Relaxed point defects in Ba8NiPt7Si8 (R3)

Each is one defect in a periodic cell, named by the atoms that it adds and removes. Nearby atoms may have rearranged, and its site needn't be the most stable one. Unless it was free, the lattice is the bulk crystal's, which may come from another functional.

One Ba vacancy (Ba15Ni2Pt14Si16), relaxed in r2SCAN:
47
Lattice="4.7041 8.1477 0 4.7041 -8.1477 0 18.8164 10.8637 -15.3676" pbc="T T T"
Si 25.003 11.668 -14.794
Si 21.18 13.339 -14.82
Si 24.496 15.744 -14.811
Pt 23.555 13.562 -14.538
Ba 18.778 10.789 -13.801
Si 23.548 8.137 -13.256
Pt 20.286 1.885 -13.053
Pt 21.184 8.48 -13.077
Pt 19.697 14.045 -13.073
Ba 17.494 7.434 -12.195
Ba 21.163 5.562 -12.057
Ba 22.461 11.475 -12.068
Si 20.191 9.03 -10.951
Si 16.532 10.579 -10.925
Si 19.687 12.943 -10.939
Ni 18.801 10.846 -10.726
Ba 14.109 8.136 -9.942
Si 18.799 5.434 -9.453
Pt 16.434 5.731 -9.265
Pt 20.259 7.321 -9.252
Pt 15.011 11.377 -9.241
Ba 16.45 2.833 -8.21
Ba 12.814 4.68 -8.196
Ba 17.74 8.749 -8.227
Si 15.543 6.239 -7.1
Si 11.748 7.827 -7.088
Si 15.015 10.322 -7.092
Pt 14.101 8.126 -6.838
Ba 9.408 5.419 -6.042
Si 14.103 2.709 -5.582
Pt 10.877 -3.567 -5.382
Pt 11.743 3.047 -5.386
Pt 10.28 8.642 -5.387
Ba 11.759 0.129 -4.359
Ba 8.086 1.933 -4.328
Ba 8.333 -2.134 -4.237
Si 10.773 3.594 -3.26
Si 7.17 5.136 -3.266
Si 10.308 7.539 -3.242
Ni 9.415 5.428 -3.083
Ba 4.675 2.792 -2.213
Si 9.415 -0.029 -1.743
Pt 10.879 1.868 -1.585
Pt 5.693 5.952 -1.568
Pt 7.063 0.24 -1.55
Ba 3.755 -4.777 -0.55
Ba 3.544 -0.815 -0.545

One Ni vacancy (Ba16NiPt14Si16), relaxed in r2SCAN:
47
Lattice="4.7041 8.1477 0 4.7041 -8.1477 0 18.8164 10.8637 -15.3676" pbc="T T T"
Si 24.966 11.694 -14.8
Si 21.165 13.271 -14.8
Si 24.431 15.774 -14.8
Pt 23.521 13.58 -14.546
Ba 18.816 10.864 -13.563
Si 23.521 8.148 -13.337
Pt 21.179 8.466 -13.109
Pt 24.966 10.016 -13.109
Pt 19.712 14.109 -13.109
Ba 21.157 5.526 -12.055
Ba 17.565 7.411 -12.055
Ba 22.432 11.506 -12.055
Si 15.041 5.042 -10.943
Si 20.367 8.897 -10.943
Si 16.338 10.505 -10.943
Ba 14.112 8.148 -9.97
Si 18.816 5.432 -9.393
Pt 15.589 -0.864 -9.224
Pt 16.474 5.785 -9.224
Pt 14.977 11.375 -9.224
Ba 16.473 2.817 -8.25
Ba 12.845 4.71 -8.25
Ba 17.724 8.769 -8.25
Si 10.314 2.197 -7.077
Si 15.562 6.265 -7.077
Si 11.757 7.834 -7.077
Pt 14.112 8.148 -6.841
Ba 9.408 5.432 -6.031
Si 14.112 2.716 -5.628
Pt 10.891 -3.571 -5.391
Pt 11.759 3.069 -5.391
Pt 10.279 8.649 -5.391
Ba 8.356 -2.097 -4.361
Ba 11.751 0.137 -4.361
Ba 8.118 1.96 -4.361
Si 10.795 3.611 -3.258
Si 7.138 5.142 -3.258
Si 10.292 7.543 -3.258
Ni 9.408 5.432 -3.032
Ba 4.704 2.716 -2.292
Si 9.408 0 -1.719
Pt 7.046 0.303 -1.574
Pt 10.852 1.894 -1.574
Pt 5.623 5.95 -1.574
Ba 7.068 -2.605 -0.544
Ba 3.426 -0.724 -0.544
Ba 8.323 3.329 -0.544

One Pt vacancy (Ba16Ni2Pt13Si16), relaxed in r2SCAN:
47
Lattice="4.7041 8.1477 0 4.7041 -8.1477 0 18.8164 10.8637 -15.3676" pbc="T T T"
Si 19.751 7.66 -14.786
Si 21.186 13.391 -14.802
Si 24.958 11.767 -14.624
Pt 23.528 13.639 -14.524
Ba 18.848 10.9 -13.729
Si 23.537 8.168 -13.294
Pt 21.175 8.522 -13.072
Pt 19.707 14.103 -13.077
Pt 20.305 1.882 -13.035
Ba 17.545 7.409 -12.067
Ba 17.745 3.356 -12.025
Ba 21.179 5.591 -12.007
Si 20.198 9.058 -10.94
Si 16.548 10.58 -10.915
Si 19.69 12.98 -10.944
Ni 18.813 10.874 -10.729
Ba 14.108 8.15 -9.97
Si 18.807 5.429 -9.449
Pt 16.44 5.732 -9.26
Pt 20.255 7.329 -9.266
Pt 15.014 11.369 -9.245
Ba 16.45 2.822 -8.213
Ba 12.821 4.676 -8.22
Ba 17.73 8.743 -8.214
Si 15.531 6.225 -7.108
Si 11.735 7.827 -7.113
Si 15.011 10.307 -7.1
Pt 14.088 8.116 -6.854
Ba 9.382 5.361 -6.108
Si 14.107 2.68 -5.606
Pt 11.751 3.024 -5.396
Pt 15.582 4.547 -5.402
Pt 10.268 8.609 -5.41
Ba 11.735 0.069 -4.408
Ba 13.042 6.01 -4.39
Ba 8.139 1.878 -4.327
Si 10.132 7.421 -3.37
Si 10.815 3.59 -3.256
Si 7.15 5.046 -3.267
Ni 9.386 5.347 -3.051
Ba 4.698 2.628 -2.279
Si 9.594 -0.03 -1.794
Pt 6.211 -6.237 -1.56
Pt 5.682 5.909 -1.589
Ba 7.076 -2.303 -0.643
Ba 3.648 -4.835 -0.479
Ba 3.462 -0.729 -0.504

One Si vacancy (Ba16Ni2Pt14Si15), relaxed in r2SCAN:
47
Lattice="4.7041 8.1477 0 4.7041 -8.1477 0 18.8164 10.8637 -15.3676" pbc="T T T"
Si 19.743 7.735 -14.751
Si 24.983 11.603 -14.804
Pt 23.816 13.631 -14.495
Ba 18.805 10.963 -13.73
Si 23.472 8.248 -13.333
Pt 20.321 1.866 -13.059
Pt 21.145 8.609 -13.063
Pt 19.462 14.193 -12.853
Ba 17.787 3.406 -12.098
Ba 17.521 7.374 -12.064
Ba 21.149 5.581 -12.012
Si 15.009 4.762 -10.868
Si 20.189 9.058 -10.924
Si 16.552 10.558 -10.925
Ni 18.803 10.844 -10.697
Ba 14.112 8.168 -9.963
Si 18.812 5.431 -9.449
Pt 20.267 7.33 -9.251
Pt 15.026 11.376 -9.265
Pt 16.457 5.735 -9.24
Ba 13.048 0.619 -8.21
Ba 16.471 2.83 -8.202
Ba 12.83 4.694 -8.196
Si 15.561 6.247 -7.093
Si 11.762 7.843 -7.102
Si 15.043 10.33 -7.115
Pt 14.119 8.141 -6.857
Ba 9.416 5.427 -6.084
Si 14.124 2.71 -5.594
Pt 10.902 -3.574 -5.382
Pt 11.77 3.069 -5.426
Pt 10.301 8.64 -5.391
Ba 8.354 -2.087 -4.374
Ba 11.764 0.103 -4.403
Ba 8.129 1.963 -4.372
Si 10.822 3.707 -3.33
Si 7.153 5.119 -3.25
Si 10.28 7.525 -3.26
Ni 9.398 5.445 -3.044
Ba 4.675 2.686 -2.26
Pt 10.741 1.829 -1.888
Si 9.369 -0.096 -1.735
Pt 7.03 0.219 -1.57
Pt 5.629 5.902 -1.575
Ba 3.393 -0.672 -0.588
Ba 3.658 -4.843 -0.514
Ba 7.054 -2.797 -0.464
